Relaxed structures from a DFT study of these cases:
- a 2-atom Ta cluster on bare α-Al2O3(0001)
- a single Ta adatom on bare α-Al2O3(0001)
- a 3-atom Ta cluster on bare α-Al2O3(0001)
- a 4-atom Ta cluster on bare α-Al2O3(0001)
- a 5-atom Ta cluster on bare α-Al2O3(0001)
- a 6-atom Ta cluster on bare α-Al2O3(0001)

They can include metastable forms and reference structures, such as a clean host or a free molecule. Learned potentials proposed many of the starting structures, and made any amorphous part.

A slab (Al56O84Ta4, net moment 4 μB), relaxed in PBEsol with the first 35 atoms held:
144
Lattice="12.5758 0 0 -6.2879 10.891 0 0 0 25.3" pbc="T T F"
Al 0.001 0 2
Al 8.085 1.556 2
Al 3.594 3.112 2
Al -0.897 4.668 2
Al 7.187 6.224 2
Al 2.696 7.78 2
Al -1.796 9.336 2
O 11.002 0.59 2.137
O 1.299 1.069 2.137
O 3.871 1.453 2.137
O 6.511 2.146 2.137
O 9.383 2.625 2.137
O -0.621 3.009 2.137
O 2.019 3.702 2.137
O 4.892 4.181 2.137
O 7.464 4.565 2.137
O -2.472 5.258 2.137
O 0.401 5.737 2.137
O 2.972 6.121 2.137
O 5.612 6.814 2.137
O -4.091 7.293 2.137
O -1.519 7.677 2.137
O 1.121 8.369 2.137
O 3.994 8.848 2.137
O 6.565 9.233 2.137
O -3.37 9.925 2.137
O -0.498 10.404 2.137
O 2.074 10.789 2.137
Al 5.39 1.038 3.002
Al 0.899 2.593 3.002
Al 8.984 4.149 3.002
Al 4.492 5.705 3.002
Al 0.001 7.261 3.002
Al -4.49 8.817 3.002
Al 3.594 10.373 3.002
Al 2.696 0.519 3.295
Al 10.779 2.074 3.297
Al 6.289 3.632 3.297
Al 1.798 5.185 3.292
Al -2.693 6.742 3.297
Al 5.392 8.299 3.292
Al 0.897 9.855 3.292
O 4.272 0.061 4.295
O 6.786 0.563 4.29
O 9.598 0.937 4.294
O -0.213 1.623 4.289
O 2.304 2.113 4.294
O 5.106 2.486 4.289
O 7.867 3.175 4.3
O 10.386 3.669 4.3
O 0.613 4.039 4.291
O 3.376 4.728 4.29
O 5.895 5.224 4.294
O 8.698 5.604 4.3
O -1.117 6.287 4.294
O 1.395 6.779 4.275
O 4.212 7.154 4.275
O 6.976 7.846 4.291
O -3.094 8.339 4.29
O -0.288 8.716 4.29
O 2.479 9.406 4.275
O 4.998 9.895 4.29
O -4.777 10.273 4.295
Al 2.696 7.78 5.128
Al -0.003 0.008 5.19
Al 8.084 1.553 5.194
Al 3.602 3.111 5.19
Al -0.894 4.668 5.195
Al 7.185 6.227 5.195
Al -1.8 9.329 5.19
Al 5.385 1.042 5.588
Al 0.898 2.587 5.588
Al 8.984 4.15 5.605
Al 4.5 5.699 5.62
Al -0.008 7.257 5.62
Al -4.484 8.819 5.588
Al 3.595 10.382 5.62
O 8.352 0.109 6.474
O 11.195 0.477 6.486
O 1.116 0.984 6.51
O 3.889 1.655 6.51
O 6.664 2.018 6.532
O 9.198 2.529 6.507
O -0.587 3.206 6.532
O 2.187 3.583 6.5
O 4.698 4.07 6.486
O 7.473 4.774 6.507
O -2.296 5.145 6.507
O 0.223 5.622 6.474
O 2.967 6.335 6.454
O 5.801 6.716 6.474
O 8.297 7.224 6.532
O -1.518 7.9 6.486
O 1.309 8.267 6.454
O 3.811 8.737 6.453
O 6.584 9.438 6.5
O -3.205 9.809 6.51
O -0.684 10.318 6.5
Al 1.805 5.181 7.426
Al 5.391 8.307 7.425
Al 0.891 9.85 7.425
Al 2.696 0.519 7.511
Al 10.774 2.056 7.518
Al 6.275 3.646 7.519
Al -2.674 6.747 7.519
Al 2.696 7.779 7.665
Al 8.101 1.532 7.799
Al 3.6 3.14 7.793
Al -0.884 4.695 7.8
Al 7.157 6.222 7.8
Al -1.774 9.316 7.794
Al 6.261 10.882 7.794
O 9.618 1.107 8.644
O 3.181 4.687 8.646
O 6.03 5.122 8.645
O -1.273 6.221 8.645
O 1.565 6.66 8.595
O 4.231 7.36 8.593
O -0.225 8.906 8.647
O 2.292 9.32 8.593
O 5.131 9.746 8.647
O 6.98 0.41 8.689
Al 5.396 1.047 8.671
O -0.415 1.507 8.68
O 2.482 2.012 8.652
Al 0.888 2.593 8.671
O 5.107 2.719 8.68
O 7.678 3.068 8.66
O -2.003 3.56 8.66
Al 8.984 4.149 8.741
O 0.648 4.283 8.689
O 8.7 5.821 8.661
O 6.747 7.755 8.689
O -2.892 8.222 8.68
Al -4.485 8.807 8.669
O -4.779 10.478 8.652
O -2.192 10.848 8.653
Al 4.501 5.664 9.234
Al -0.039 7.273 9.234
Al 3.624 10.402 9.233
Ta 2.122 6.418 10.687
Ta 4.166 7.967 10.682
Ta 1.802 8.962 10.683
Ta 2.699 7.785 12.845

A slab (Al56O84Ta4, net moment 4 μB), relaxed in rev-vdW-DF2 with the first 35 atoms held:
144
Lattice="12.5758 0 0 -6.2879 10.891 0 0 0 25.3" pbc="T T F"
Al 0.001 0 2
Al 8.085 1.556 2
Al 3.594 3.112 2
Al -0.897 4.668 2
Al 7.187 6.224 2
Al 2.696 7.78 2
Al -1.796 9.336 2
O 11.002 0.59 2.137
O 1.299 1.069 2.137
O 3.871 1.453 2.137
O 6.511 2.146 2.137
O 9.383 2.625 2.137
O -0.621 3.009 2.137
O 2.019 3.702 2.137
O 4.892 4.181 2.137
O 7.464 4.565 2.137
O -2.472 5.258 2.137
O 0.401 5.737 2.137
O 2.972 6.121 2.137
O 5.612 6.814 2.137
O -4.091 7.293 2.137
O -1.519 7.677 2.137
O 1.121 8.369 2.137
O 3.994 8.848 2.137
O 6.565 9.233 2.137
O -3.37 9.925 2.137
O -0.498 10.404 2.137
O 2.074 10.789 2.137
Al 5.39 1.038 3.002
Al 0.899 2.593 3.002
Al 8.984 4.149 3.002
Al 4.492 5.705 3.002
Al 0.001 7.261 3.002
Al -4.49 8.817 3.002
Al 3.594 10.373 3.002
Al 2.696 0.519 3.304
Al 10.779 2.074 3.305
Al 6.289 3.632 3.305
Al 1.797 5.184 3.3
Al -2.693 6.742 3.305
Al 5.392 8.299 3.3
Al 0.897 9.855 3.3
O 4.273 0.062 4.304
O 6.788 0.562 4.301
O 9.597 0.937 4.303
O -0.215 1.622 4.3
O 2.303 2.113 4.304
O 5.106 2.488 4.3
O 7.866 3.175 4.308
O 10.387 3.668 4.308
O 0.612 4.041 4.301
O 3.376 4.728 4.3
O 5.895 5.224 4.303
O 8.699 5.605 4.308
O -1.117 6.286 4.303
O 1.398 6.779 4.286
O 4.212 7.156 4.285
O 6.975 7.845 4.301
O -3.092 8.338 4.3
O -0.287 8.717 4.3
O 2.478 9.404 4.285
O 4.998 9.894 4.3
O -4.777 10.273 4.304
Al 2.696 7.78 5.142
Al -0.002 0.006 5.201
Al 8.083 1.555 5.205
Al 3.6 3.111 5.201
Al -0.895 4.667 5.206
Al 7.186 6.226 5.206
Al -1.799 9.33 5.201
Al 5.386 1.044 5.61
Al 0.896 2.586 5.61
Al 8.984 4.15 5.625
Al 4.5 5.699 5.635
Al -0.009 7.257 5.635
Al -4.483 8.818 5.61
Al 3.595 10.383 5.635
O 8.352 0.106 6.496
O 11.193 0.479 6.506
O 1.117 0.978 6.526
O 3.882 1.657 6.526
O 6.671 2.023 6.546
O 9.2 2.526 6.522
O -0.595 3.209 6.546
O 2.189 3.588 6.517
O 4.701 4.071 6.506
O 7.47 4.774 6.522
O -2.294 5.148 6.522
O 0.226 5.624 6.496
O 2.97 6.335 6.477
O 5.797 6.718 6.496
O 8.299 7.216 6.547
O -1.518 7.897 6.506
O 1.307 8.264 6.477
O 3.81 8.739 6.477
O 6.579 9.436 6.517
O -3.2 9.813 6.526
O -0.681 10.315 6.517
Al 1.806 5.181 7.449
Al 5.391 8.307 7.447
Al 0.891 9.85 7.447
Al 2.696 0.519 7.524
Al 10.774 2.06 7.533
Al 6.279 3.644 7.533
Al -2.677 6.744 7.533
Al 2.695 7.779 7.69
Al 8.101 1.535 7.819
Al 3.599 3.139 7.813
Al -0.887 4.692 7.82
Al 7.161 6.221 7.82
Al -1.775 9.318 7.813
Al 6.263 10.882 7.813
O 1.563 6.665 8.631
O 4.228 7.356 8.629
O 2.297 9.319 8.629
O 6.979 0.415 8.723
O 9.617 1.108 8.666
O -0.411 1.509 8.707
O 2.48 2.013 8.684
O 5.106 2.714 8.707
O 7.683 3.069 8.692
O -2.006 3.563 8.692
O 0.644 4.28 8.723
O 3.185 4.685 8.672
O 6.032 5.122 8.667
O 8.698 5.816 8.692
O -1.274 6.22 8.667
O 6.752 7.753 8.723
O -2.896 8.225 8.707
O -0.228 8.903 8.674
O 5.13 9.75 8.674
O -4.779 10.476 8.684
O -2.19 10.849 8.684
Al 5.395 1.046 8.791
Al 0.89 2.593 8.79
Al 8.984 4.149 8.848
Al -4.486 8.809 8.789
Al 4.506 5.658 9.266
Al -0.047 7.272 9.266
Al 3.628 10.41 9.265
Ta 2.116 6.413 10.739
Ta 4.174 7.964 10.734
Ta 1.801 8.971 10.735
Ta 2.699 7.786 12.913

A slab (Al56O84Ta5, net moment 1 μB), relaxed in r2SCAN+rVV10 with the first 35 atoms held:
145
Lattice="12.5758 0 0 -6.2879 10.891 0 0 0 25.3" pbc="T T F"
Al 0.001 0 2
Al 8.085 1.556 2
Al 3.594 3.112 2
Al -0.897 4.668 2
Al 7.187 6.224 2
Al 2.696 7.78 2
Al -1.796 9.336 2
O 11.002 0.59 2.137
O 1.299 1.069 2.137
O 3.871 1.453 2.137
O 6.511 2.146 2.137
O 9.383 2.625 2.137
O -0.621 3.009 2.137
O 2.019 3.702 2.137
O 4.892 4.181 2.137
O 7.464 4.565 2.137
O -2.472 5.258 2.137
O 0.401 5.737 2.137
O 2.972 6.121 2.137
O 5.612 6.814 2.137
O -4.091 7.293 2.137
O -1.519 7.677 2.137
O 1.121 8.369 2.137
O 3.994 8.848 2.137
O 6.565 9.233 2.137
O -3.37 9.925 2.137
O -0.498 10.404 2.137
O 2.074 10.789 2.137
Al 5.39 1.038 3.002
Al 0.899 2.593 3.002
Al 8.984 4.149 3.002
Al 4.492 5.705 3.002
Al 0.001 7.261 3.002
Al -4.49 8.817 3.002
Al 3.594 10.373 3.002
Al 2.7 0.52 3.283
Al 10.779 2.072 3.278
Al 6.284 3.632 3.286
Al 1.803 5.185 3.282
Al -2.694 6.747 3.287
Al 5.389 8.293 3.274
Al 0.896 9.854 3.285
O 4.279 0.065 4.286
O 6.787 0.555 4.284
O 9.584 0.944 4.288
O -0.213 1.627 4.266
O 2.306 2.117 4.289
O 5.106 2.485 4.28
O 7.876 3.17 4.291
O 10.384 3.684 4.295
O 0.626 4.047 4.275
O 3.383 4.729 4.277
O 5.906 5.221 4.281
O 8.702 5.598 4.291
O -1.136 6.275 4.306
O 1.384 6.78 4.276
O 4.201 7.149 4.267
O 6.977 7.843 4.27
O -3.087 8.341 4.293
O -0.301 8.71 4.292
O 2.466 9.403 4.275
O 4.99 9.896 4.257
O -4.767 10.27 4.26
Al 0.009 0.002 5.102
Al 8.058 1.544 5.194
Al 3.606 3.117 5.19
Al -0.86 4.656 5.17
Al 7.191 6.234 5.173
Al 2.681 7.765 5.152
Al -1.799 9.35 5.198
Al 8.969 4.153 5.544
Al 5.387 1.044 5.594
Al 0.935 2.597 5.614
Al 4.481 5.681 5.609
Al -0.025 7.27 5.604
Al -4.464 8.814 5.609
Al 3.57 10.372 5.59
O 11.19 0.476 6.412
O 1.119 0.942 6.448
O -0.614 3.238 6.43
O 5.806 6.702 6.424
O 3.792 8.725 6.393
O 6.567 9.447 6.405
O 8.386 0.139 6.498
O 3.879 1.662 6.494
O 6.688 2.025 6.49
O 9.222 2.545 6.508
O 2.217 3.606 6.476
O 4.714 4.064 6.463
O 7.501 4.755 6.509
O 0.181 5.644 6.481
O 2.969 6.339 6.466
O 8.277 7.196 6.483
O -1.541 7.889 6.509
O 1.278 8.265 6.473
O -3.201 9.842 6.486
O -0.687 10.328 6.511
O -2.4 5.077 6.637
Al 5.372 8.288 7.229
Al 10.822 2.07 7.309
Al 2.686 0.551 7.462
Al 6.279 3.636 7.508
Al 1.833 5.192 7.5
Al 0.91 9.857 7.496
Al -2.746 6.8 7.56
Al 6.275 10.85 7.632
Al 2.698 7.795 7.731
Al 8.137 1.533 7.816
Al 3.587 3.143 7.787
Al -0.863 4.668 7.791
Al 7.157 6.255 7.778
Al -1.848 9.346 7.797
Al 9.03 4.202 8.361
O -0.362 1.56 8.468
O 5.093 9.714 8.464
O 2.422 2.017 8.625
O 5.113 2.694 8.641
O 7.743 3.094 8.59
O 0.655 4.256 8.598
O 3.235 4.677 8.649
O 6.022 5.145 8.581
O -1.3 6.2 8.65
O 1.584 6.696 8.621
O 4.269 7.351 8.562
O 6.754 7.841 8.611
O -0.299 8.934 8.64
O 2.326 9.326 8.572
O 6.993 0.452 8.666
Al 5.4 1.032 8.737
O 9.748 1.085 8.699
O -1.982 3.487 8.674
O 8.666 5.846 8.659
O -2.998 8.278 8.655
O -4.844 10.465 8.682
O -2.231 10.887 8.654
Al 0.003 7.276 8.788
Al 0.936 2.688 9.232
Al 4.513 5.706 9.201
Al 3.558 10.288 9.31
Al -4.487 8.792 9.387
Ta 5.368 8.445 10.176
Ta 11.243 1.64 10.334
Ta 0.925 0.25 10.648
Ta 4.797 10.479 11.846
Ta 7.076 9.12 12.035

A slab (Al56O84Ta5, net moment 1 μB), relaxed in r2SCAN+rVV10 with the first 35 atoms held:
145
Lattice="12.5758 0 0 -6.2879 10.891 0 0 0 25.3" pbc="T T F"
Al 0.001 0 2
Al 8.085 1.556 2
Al 3.594 3.112 2
Al -0.897 4.668 2
Al 7.187 6.224 2
Al 2.696 7.78 2
Al -1.796 9.336 2
O 11.002 0.59 2.137
O 1.299 1.069 2.137
O 3.871 1.453 2.137
O 6.511 2.146 2.137
O 9.383 2.625 2.137
O -0.621 3.009 2.137
O 2.019 3.702 2.137
O 4.892 4.181 2.137
O 7.464 4.565 2.137
O -2.472 5.258 2.137
O 0.401 5.737 2.137
O 2.972 6.121 2.137
O 5.612 6.814 2.137
O -4.091 7.293 2.137
O -1.519 7.677 2.137
O 1.121 8.369 2.137
O 3.994 8.848 2.137
O 6.565 9.233 2.137
O -3.37 9.925 2.137
O -0.498 10.404 2.137
O 2.074 10.789 2.137
Al 5.39 1.038 3.002
Al 0.899 2.593 3.002
Al 8.984 4.149 3.002
Al 4.492 5.705 3.002
Al 0.001 7.261 3.002
Al -4.49 8.817 3.002
Al 3.594 10.373 3.002
Al 2.695 0.525 3.282
Al 10.779 2.073 3.282
Al 6.29 3.628 3.286
Al 1.799 5.188 3.281
Al -2.695 6.738 3.273
Al 5.386 8.3 3.286
Al 0.904 9.855 3.284
O 4.262 0.053 4.297
O 6.788 0.56 4.289
O 9.598 0.925 4.284
O -0.217 1.621 4.277
O 2.301 2.112 4.276
O 5.101 2.488 4.289
O 7.868 3.173 4.29
O 10.375 3.669 4.257
O 0.616 4.042 4.264
O 3.385 4.731 4.285
O 5.886 5.222 4.28
O 8.685 5.613 4.283
O -1.116 6.294 4.258
O 1.41 6.789 4.282
O 4.205 7.156 4.288
O 6.97 7.837 4.28
O -3.093 8.356 4.278
O -0.273 8.716 4.276
O 2.489 9.4 4.282
O 5.013 9.892 4.301
O -4.783 10.265 4.285
Al -0.902 4.662 5.11
Al 0.005 0.026 5.197
Al 8.092 1.545 5.193
Al 3.588 3.105 5.179
Al 7.163 6.207 5.181
Al 2.703 7.794 5.191
Al -1.768 9.332 5.169
Al -4.503 8.823 5.501
Al 5.393 1.046 5.604
Al 0.894 2.59 5.614
Al 8.966 4.128 5.609
Al 4.492 5.701 5.589
Al 0.018 7.273 5.6
Al 3.6 10.366 5.601
O -0.641 3.234 6.439
O 2.215 3.603 6.437
O -2.288 5.147 6.401
O 0.208 5.628 6.41
O -1.532 7.911 6.41
O 8.382 0.097 6.5
O 11.193 0.474 6.489
O 1.104 0.966 6.458
O 3.876 1.662 6.481
O 6.694 2.043 6.49
O 9.217 2.514 6.47
O 4.703 4.108 6.527
O 7.472 4.806 6.479
O 2.97 6.322 6.493
O 5.778 6.691 6.481
O 8.305 7.241 6.481
O 1.315 8.244 6.486
O 3.81 8.746 6.492
O 6.64 9.397 6.545
O -0.704 10.301 6.474
O -3.288 9.748 6.593
Al 1.774 5.178 7.337
Al -2.67 6.728 7.268
Al 2.673 0.56 7.526
Al 10.796 2.095 7.463
Al 6.323 3.634 7.516
Al 5.367 8.28 7.516
Al 0.897 9.841 7.5
Al -0.909 4.691 7.647
Al -0.006 0.064 7.813
Al 8.107 1.599 7.786
Al 3.577 3.114 7.773
Al 7.203 6.2 7.788
Al 2.632 7.745 7.805
Al -1.758 9.314 7.792
Al -4.516 8.874 8.18
O 0.644 4.208 8.491
O -1.295 6.279 8.466
O 6.973 0.463 8.627
O 9.632 1.157 8.642
O -0.381 1.608 8.634
O 2.455 2.025 8.604
O 5.112 2.703 8.639
O 7.74 3.135 8.616
O -2.017 3.623 8.64
O 8.789 5.779 8.596
O 4.18 7.339 8.638
O 6.817 7.749 8.583
O -2.957 8.182 8.629
O -0.249 8.873 8.59
O 5.155 9.796 8.619
O -4.776 10.506 8.629
O -2.179 10.853 8.623
O 3.14 4.651 8.678
O 6.081 5.118 8.666
O 1.471 6.588 8.678
O 2.289 9.284 8.657
Al 5.394 1.043 8.817
Al 4.495 5.687 8.784
Al 3.578 10.373 8.785
Al 0.96 2.524 9.303
Al 8.939 4.145 9.384
Al -0.019 7.336 9.383
Ta -2.484 6.63 10.199
Ta 1.131 5.003 10.381
Ta -1.194 3.701 10.635
Ta -0.552 6.145 11.889
Ta 9.713 4.797 12.022

A slab (Al56O84Ta5, net moment 1 μB), relaxed in r2SCAN+rVV10 with the first 35 atoms held:
145
Lattice="12.5758 0 0 -6.2879 10.891 0 0 0 25.3" pbc="T T F"
Al 0.001 0 2
Al 8.085 1.556 2
Al 3.594 3.112 2
Al -0.897 4.668 2
Al 7.187 6.224 2
Al 2.696 7.78 2
Al -1.796 9.336 2
O 11.002 0.59 2.137
O 1.299 1.069 2.137
O 3.871 1.453 2.137
O 6.511 2.146 2.137
O 9.383 2.625 2.137
O -0.621 3.009 2.137
O 2.019 3.702 2.137
O 4.892 4.181 2.137
O 7.464 4.565 2.137
O -2.472 5.258 2.137
O 0.401 5.737 2.137
O 2.972 6.121 2.137
O 5.612 6.814 2.137
O -4.091 7.293 2.137
O -1.519 7.677 2.137
O 1.121 8.369 2.137
O 3.994 8.848 2.137
O 6.565 9.233 2.137
O -3.37 9.925 2.137
O -0.498 10.404 2.137
O 2.074 10.789 2.137
Al 5.39 1.038 3.002
Al 0.899 2.593 3.002
Al 8.984 4.149 3.002
Al 4.492 5.705 3.002
Al 0.001 7.261 3.002
Al -4.49 8.817 3.002
Al 3.594 10.373 3.002
Al 2.694 0.521 3.278
Al 10.776 2.078 3.275
Al 6.293 3.635 3.287
Al 1.799 5.19 3.285
Al -2.698 6.739 3.282
Al 5.39 8.293 3.283
Al 0.904 9.852 3.287
O 4.289 0.057 4.295
O 6.786 0.558 4.291
O 9.592 0.93 4.27
O -0.212 1.624 4.256
O 2.314 2.12 4.287
O 5.097 2.487 4.29
O 7.858 3.167 4.284
O 10.38 3.679 4.268
O 0.622 4.054 4.278
O 3.376 4.737 4.283
O 5.888 5.228 4.281
O 8.693 5.597 4.279
O -1.108 6.303 4.278
O 1.406 6.797 4.292
O 4.206 7.153 4.286
O 6.971 7.837 4.288
O -3.095 8.327 4.275
O -0.285 8.738 4.306
O 2.48 9.395 4.292
O 4.99 9.886 4.258
O -4.77 10.264 4.266
Al 6.285 10.883 5.099
Al 8.093 1.548 5.176
Al 3.596 3.142 5.191
Al -0.904 4.687 5.157
Al 7.186 6.211 5.191
Al 2.71 7.776 5.199
Al -1.824 9.309 5.169
Al 5.401 1.048 5.542
Al 0.908 2.616 5.591
Al 8.968 4.17 5.609
Al 4.5 5.707 5.596
Al 0.022 7.278 5.604
Al -4.505 8.784 5.614
Al 3.579 10.351 5.61
O 11.189 0.484 6.401
O 1.106 0.966 6.411
O 9.19 2.516 6.432
O -0.631 3.241 6.403
O 6.546 9.455 6.441
O -3.173 9.804 6.43
O 8.383 0.128 6.481
O 3.884 1.63 6.506
O 6.655 2.018 6.511
O 2.218 3.56 6.496
O 4.699 4.087 6.486
O 7.453 4.779 6.468
O -2.283 5.149 6.473
O 0.232 5.65 6.475
O 3 6.323 6.51
O 5.791 6.705 6.495
O 8.305 7.169 6.476
O -1.488 7.913 6.481
O 1.314 8.28 6.509
O 3.836 8.742 6.482
O -0.692 10.436 6.642
Al 10.777 2.085 7.245
Al 2.665 0.481 7.303
Al 6.296 3.64 7.504
Al 1.798 5.174 7.498
Al -2.704 6.712 7.5
Al 5.423 8.298 7.461
Al 12.555 0.033 7.624
Al 0.977 9.869 7.561
Al -0.879 4.655 7.737
Al 8.13 1.562 7.783
Al 3.553 3.082 7.808
Al 7.214 6.229 7.79
Al 2.733 7.82 7.797
Al -1.813 9.305 7.791
Al 5.418 0.974 8.348
O -0.427 1.611 8.48
O -4.754 10.415 8.47
O 9.704 1.128 8.611
O 5.098 2.641 8.586
O 7.726 3.101 8.587
O 10.526 3.528 8.588
O 0.634 4.205 8.57
O 6.066 5.122 8.641
O -1.276 6.172 8.623
O 1.6 6.683 8.64
O 6.828 7.803 8.627
O -2.924 8.197 8.601
O -0.267 8.918 8.649
O 7.02 0.463 8.659
O 2.363 1.901 8.691
O 3.19 4.61 8.664
O 8.719 5.761 8.653
O 4.259 7.382 8.652
O 2.38 9.349 8.652
O 5.183 9.866 8.66
O -2.275 10.87 8.679
Al 4.485 5.702 8.757
Al 0.015 7.254 8.792
Al 8.968 4.136 9.162
Al 0.847 2.657 9.322
Al -4.415 8.746 9.253
Al 3.554 10.39 9.403
Ta 10.935 2.022 10.208
Ta 2.22 0.397 10.328
Ta 6.082 10.016 10.571
Ta 0.441 1.507 11.815
Ta 10.668 0.154 12.014

A slab (Al56O84Ta5, net moment 1 μB), relaxed in r2SCAN+rVV10 with the first 35 atoms held:
145
Lattice="12.5758 0 0 -6.2879 10.891 0 0 0 25.3" pbc="T T F"
Al 0.001 0 2
Al 8.085 1.556 2
Al 3.594 3.112 2
Al -0.897 4.668 2
Al 7.187 6.224 2
Al 2.696 7.78 2
Al -1.796 9.336 2
O 11.002 0.59 2.137
O 1.299 1.069 2.137
O 3.871 1.453 2.137
O 6.511 2.146 2.137
O 9.383 2.625 2.137
O -0.621 3.009 2.137
O 2.019 3.702 2.137
O 4.892 4.181 2.137
O 7.464 4.565 2.137
O -2.472 5.258 2.137
O 0.401 5.737 2.137
O 2.972 6.121 2.137
O 5.612 6.814 2.137
O -4.091 7.293 2.137
O -1.519 7.677 2.137
O 1.121 8.369 2.137
O 3.994 8.848 2.137
O 6.565 9.233 2.137
O -3.37 9.925 2.137
O -0.498 10.404 2.137
O 2.074 10.789 2.137
Al 5.39 1.038 3.002
Al 0.899 2.593 3.002
Al 8.984 4.149 3.002
Al 4.492 5.705 3.002
Al 0.001 7.261 3.002
Al -4.49 8.817 3.002
Al 3.594 10.373 3.002
Al 2.699 0.522 3.285
Al 10.779 2.077 3.289
Al 6.288 3.626 3.284
Al 1.795 5.182 3.277
Al -2.689 6.74 3.288
Al 5.39 8.302 3.275
Al 0.895 9.858 3.282
O 4.268 0.049 4.296
O 6.787 0.564 4.283
O 9.597 0.94 4.294
O -0.221 1.628 4.283
O 2.299 2.108 4.271
O 5.104 2.48 4.274
O 7.872 3.182 4.293
O 10.38 3.68 4.288
O 0.609 4.045 4.279
O 3.382 4.728 4.274
O 5.892 5.218 4.276
O 8.695 5.624 4.307
O -1.113 6.286 4.285
O 1.399 6.782 4.261
O 4.213 7.155 4.26
O 6.984 7.835 4.287
O -3.094 8.342 4.289
O -0.284 8.714 4.282
O 2.48 9.412 4.258
O 5.009 9.902 4.29
O -4.783 10.265 4.277
Al 2.69 7.792 5.084
Al 0.004 0.026 5.184
Al 8.076 1.561 5.195
Al 3.598 3.094 5.162
Al -0.898 4.666 5.181
Al 7.166 6.204 5.176
Al -1.784 9.325 5.202
Al -4.477 8.829 5.515
Al 5.388 1.033 5.599
Al 0.888 2.582 5.612
Al 8.995 4.153 5.61
Al 4.499 5.675 5.595
Al -0.013 7.273 5.619
Al 3.592 10.41 5.615
O 2.212 3.591 6.423
O 2.964 6.344 6.416
O 5.808 6.704 6.424
O 1.323 8.259 6.443
O 3.818 8.739 6.394
O 8.356 0.106 6.472
O 11.208 0.471 6.502
O 1.108 0.957 6.456
O 3.873 1.655 6.478
O 6.679 2.034 6.495
O 9.213 2.533 6.505
O -0.6 3.243 6.502
O 4.699 4.062 6.46
O 7.479 4.804 6.485
O -2.291 5.164 6.497
O 0.243 5.641 6.46
O -1.524 7.897 6.458
O 6.609 9.408 6.495
O -3.252 9.786 6.535
O -0.689 10.3 6.489
O 8.274 7.326 6.635
Al 1.822 5.159 7.27
Al 5.375 8.289 7.28
Al 2.677 0.545 7.517
Al 10.81 2.079 7.535
Al 6.27 3.636 7.498
Al 0.89 9.83 7.478
Al -2.633 6.746 7.55
Al 2.711 7.781 7.589
Al 3.584 3.127 7.747
Al -0.001 0.048 7.796
Al 8.118 1.529 7.782
Al -0.862 4.697 7.78
Al 7.139 6.195 7.811
Al -1.746 9.309 7.817
Al -4.463 8.779 8.222
O 3.182 4.744 8.542
O 4.271 7.325 8.495
O 6.974 0.428 8.642
O 9.636 1.099 8.642
O 2.435 2.047 8.592
O 5.09 2.703 8.64
O 7.695 3.076 8.628
O 0.717 4.297 8.632
O 5.994 5.111 8.6
O 8.691 5.802 8.643
O -1.234 6.215 8.621
O -2.896 8.223 8.649
O -0.224 8.847 8.619
O 2.366 9.301 8.563
O 5.125 9.746 8.621
O -4.78 10.433 8.594
O -2.182 10.867 8.622
O -0.345 1.569 8.669
O -1.987 3.582 8.655
O 1.611 6.776 8.737
O 6.709 7.786 8.675
Al 5.4 1.045 8.791
Al 8.997 4.146 8.799
Al 0.928 2.612 9.218
Al 3.594 10.411 9.301
Al 4.517 5.652 9.353
Al -0.175 7.301 9.488
Ta 5.069 8.231 10.243
Ta 1.882 5.297 10.313
Ta 2.388 8.08 10.39
Ta 3.763 6.438 11.836
Ta 0.897 6.918 12.056
